Relaxed point defects in ZnPbSb2 (I-42d)

Each is one defect in a periodic cell, named by the atoms that it adds and removes. Nearby atoms may have rearranged, and its site needn't be the most stable one. Unless it was free, the lattice is the bulk crystal's, which may come from another functional.

One Zn vacancy (Pb12Sb24Zn11), relaxed in r2SCAN+rVV10:
47
Lattice="3.1767 -9.5302 -6.4268 3.1767 9.5302 -6.4268 19.0605 -12.707 -12.8536" pbc="T T T"
Pb 22.138 -12.651 -22.53
Sb 20.651 -8.21 -20.903
Pb 19.176 -12.646 -19.32
Pb 19.051 -6.414 -19.273
Sb 20.799 -17.548 -17.868
Sb 14.512 -4.769 -17.693
Sb 20.817 -10.969 -17.622
Sb 17.312 -7.982 -17.569
Sb 20.861 -4.812 -17.603
Zn 15.646 -12.967 -16.304
Pb 19.062 -15.98 -16.153
Zn 15.816 -6.393 -16.101
Pb 12.698 -3.155 -16.095
Pb 18.712 -9.941 -15.783
Sb 17.462 -5.05 -14.509
Sb 11.128 -5.044 -14.535
Sb 14.294 -1.347 -14.469
Sb 14.287 -14.037 -14.387
Sb 14.374 -7.77 -14.394
Pb 16.15 -9.913 -13.25
Sb 18.827 -12.532 -13.097
Zn 12.732 -6.351 -12.899
Zn 12.794 0.105 -12.855
Zn 12.705 -12.64 -12.772
Pb 9.603 -3.225 -12.82
Sb 14.119 -10.978 -11.344
Sb 11.386 -7.935 -11.281
Sb 7.721 -4.792 -11.256
Sb 14.15 -4.752 -11.329
Sb 11.415 -1.513 -11.265
Sb 7.77 1.641 -11.25
Zn 12.695 -9.546 -9.662
Zn 6.245 3.242 -9.721
Pb 9.563 -6.365 -9.639
Zn 6.397 -3.259 -9.592
Pb 9.564 -0.015 -9.583
Sb 4.594 -4.625 -8.223
Sb 4.755 1.823 -8.078
Sb 7.948 -8.189 -8.04
Sb 7.93 -1.847 -8.011
Pb 6.338 -6.255 -6.565
Zn 3.212 -3.218 -6.478
Pb 6.329 0.012 -6.429
Zn 3.194 3.154 -6.448
Sb 4.482 -1.599 -4.848
Zn 3.183 0.109 -3.314
Sb 1.68 -1.427 -1.7
